Relaxed point defects in W3MoSe8 (P-6m2)

Each is one defect in a periodic cell, named by the atoms that it adds and removes. Nearby atoms may have rearranged, and its site needn't be the most stable one. Unless it was free, the lattice is the bulk crystal's, which may come from another functional.

N in place of one Se atom (Mo19NSe151W57, atomic moments summing to 0.9 μB), relaxed in r2SCAN+rVV10:
228
Lattice="11.5542 8.5767 0 -1.6506 14.2946 0 4.9518 -2.8589 26.271" pbc="T T T"
W -0.001 0 -0.002
W 1.648 2.858 0.007
W -0.002 5.718 0.007
W 3.299 5.718 0.007
W 6.601 5.718 0.008
W 1.649 8.578 0.008
W 4.951 8.577 0.008
W 8.254 8.576 0.006
W -0.002 11.437 0.007
W 3.299 11.436 0.008
W 6.601 11.436 0.008
W 9.904 11.434 0.007
W 1.647 14.295 0.007
W 4.949 14.294 0.008
W 8.251 14.294 0.008
W 3.299 17.153 0.008
W 6.601 17.154 0.008
W 9.902 17.155 0.008
W 8.252 20.015 0.006
Se 1.648 4.764 1.671
Se 4.949 4.764 1.67
Se -0.002 7.624 1.67
Se 3.3 7.624 1.67
Se 6.603 7.623 1.671
Se 9.908 7.627 1.668
Se 1.647 10.484 1.671
Se 4.95 10.482 1.671
Se 8.253 10.48 1.67
Se 11.553 10.475 1.669
Se -0.007 13.345 1.668
Se 3.296 13.342 1.671
Se 6.6 13.342 1.671
Se 9.903 13.339 1.67
Se 1.647 16.199 1.671
Se 4.949 16.201 1.67
Se 8.25 16.201 1.671
Se 6.603 19.061 1.671
Se 9.901 19.062 1.671
Se 1.613 2.801 4.91
Se 4.946 2.854 4.882
Se 3.299 5.708 4.879
Se 6.616 5.723 4.883
Se 1.646 8.585 4.878
Se 4.964 8.578 4.88
Se 8.328 8.573 4.91
Se 3.295 11.442 4.882
Se 6.614 11.43 4.882
Se 9.947 11.377 4.909
Se -0.029 11.499 4.909
Se 1.58 14.289 4.91
Se 4.943 14.296 4.882
Se 8.26 14.282 4.881
Se 11.554 14.285 4.884
Se 6.614 17.16 4.883
Se 9.906 17.163 4.883
Se 8.289 20.077 4.91
N 11.557 8.575 5.64
W 1.649 4.758 6.545
W 4.958 4.763 6.541
W 8.263 4.774 6.545
W 3.302 7.623 6.537
W 6.615 7.625 6.544
W 1.648 10.491 6.545
W 4.955 10.486 6.541
W 3.293 13.343 6.546
W 6.601 13.337 6.542
W 9.91 13.33 6.548
W 4.953 16.205 6.541
W 8.262 16.197 6.542
W 11.554 16.201 6.542
W 3.3 1.904 6.556
W 10.029 7.694 6.598
W 11.557 10.346 6.601
W 8.259 10.482 6.556
W -0.117 13.409 6.602
W 9.906 19.063 6.557
Se 1.644 2.856 8.212
Se 4.957 2.862 8.211
Se 3.304 5.717 8.201
Se 6.608 5.719 8.203
Se 9.907 5.731 8.214
Se 1.653 8.58 8.203
Se 4.955 8.577 8.199
Se 8.266 8.571 8.212
Se 3.301 11.437 8.203
Se 6.601 11.437 8.212
Se 9.916 11.43 8.216
Se 1.645 14.289 8.215
Se 4.951 14.299 8.203
Se 8.255 14.287 8.204
Se 11.557 14.293 8.204
Se 9.907 17.149 8.212
Se 6.611 17.155 8.202
Se 11.558 20.022 8.215
Se 11.558 8.578 8.446
Se 3.298 1.904 11.47
Se 1.649 4.762 11.47
Se 4.951 4.764 11.469
Se 8.254 4.764 11.47
Se 3.298 7.623 11.469
Se 6.602 7.624 11.47
Se 9.899 7.62 11.476
Se 13.206 7.62 11.477
Se 1.648 10.482 11.472
Se 4.949 10.48 11.47
Se 8.252 10.481 11.47
Se 11.552 10.485 11.477
Se 3.299 13.34 11.471
Se 6.6 13.339 11.468
Se 9.903 13.34 11.471
Se 4.951 16.198 11.467
Se 8.252 16.199 11.469
Se 11.552 16.199 11.469
Se 9.903 19.059 11.471
Mo 3.301 -0.001 13.135
Mo 4.951 2.858 13.13
Mo 3.3 5.717 13.13
Mo 6.602 5.717 13.13
Mo 9.903 5.716 13.135
Mo 1.649 8.576 13.132
Mo 4.95 8.576 13.131
Mo 8.25 8.577 13.135
Mo 11.552 8.576 13.133
Mo 3.299 11.435 13.133
Mo 6.601 11.434 13.131
Mo 9.901 11.436 13.135
Mo 13.205 11.436 13.135
Mo 4.951 14.294 13.13
Mo 8.251 14.294 13.13
Mo 11.553 14.294 13.132
Mo 6.601 17.152 13.13
Mo 9.902 17.153 13.131
Mo 11.553 20.01 13.135
Se 3.301 1.905 14.795
Se 6.601 1.905 14.791
Se 4.95 4.762 14.791
Se 8.251 4.762 14.793
Se 3.299 7.621 14.791
Se 6.599 7.621 14.793
Se 9.902 7.623 14.796
Se 13.202 7.622 14.795
Se 1.649 10.481 14.795
Se 4.949 10.481 14.794
Se 8.249 10.482 14.795
Se 11.552 10.482 14.795
Se 3.302 13.34 14.795
Se 6.601 13.341 14.791
Se 9.901 13.343 14.793
Se 13.203 13.342 14.794
Se 8.251 16.199 14.791
Se 11.552 16.199 14.793
Se 9.902 19.056 14.796
Se 3.303 0.002 18.033
Se 4.955 2.861 18.034
Se 8.255 2.859 18.033
Se 3.304 5.718 18.034
Se 6.604 5.719 18.034
Se 9.905 5.72 18.035
Se 13.207 5.72 18.034
Se 4.955 8.578 18.033
Se 8.255 8.578 18.035
Se 11.556 8.577 18.036
Se 3.304 11.437 18.033
Se 6.605 11.436 18.033
Se 9.907 11.436 18.034
Se 13.206 11.436 18.033
Se 4.954 14.295 18.033
Se 8.256 14.295 18.033
Se 11.557 14.295 18.032
Se 9.906 17.155 18.033
Se 13.208 17.154 18.033
W 4.953 -0.953 19.697
W 3.303 1.907 19.698
W 6.604 1.906 19.697
W 4.954 4.766 19.698
W 8.254 4.765 19.698
W 11.556 4.765 19.698
W 3.304 7.624 19.697
W 6.604 7.624 19.698
W 9.905 7.624 19.699
W 13.206 7.624 19.699
W 4.954 10.483 19.697
W 8.255 10.483 19.698
W 11.556 10.483 19.699
W 6.604 13.342 19.697
W 9.906 13.342 19.697
W 13.206 13.342 19.697
W 8.255 16.201 19.697
W 11.557 16.201 19.697
W 13.207 19.06 19.697
Se 6.605 0.001 21.36
Se 4.954 2.86 21.361
Se 8.255 2.859 21.361
Se 3.303 5.719 21.361
Se 6.604 5.719 21.363
Se 9.905 5.718 21.361
Se 13.207 5.718 21.361
Se 4.955 8.578 21.361
Se 8.255 8.578 21.362
Se 11.556 8.578 21.364
Se 14.858 8.578 21.362
Se 3.304 11.437 21.361
Se 6.604 11.436 21.36
Se 9.906 11.438 21.362
Se 13.207 11.437 21.361
Se 8.255 14.295 21.361
Se 11.557 14.296 21.361
Se 9.906 17.153 21.361
Se 13.208 17.154 21.361
Se 4.95 -0.951 24.611
Se 6.6 1.906 24.614
Se 9.901 1.905 24.615
Se 4.95 4.765 24.615
Se 8.251 4.765 24.616
Se 11.552 4.765 24.614
Se 6.601 7.624 24.616
Se 9.902 7.623 24.615
Se 13.203 7.624 24.614
Se 4.952 10.481 24.61
Se 8.25 10.482 24.615
Se 11.551 10.482 24.615
Se 14.853 10.483 24.615
Se 6.601 13.341 24.613
Se 9.901 13.34 24.616
Se 13.202 13.341 24.616
Se 11.552 16.2 24.615
Se 14.853 16.2 24.614
Se 13.202 19.058 24.608
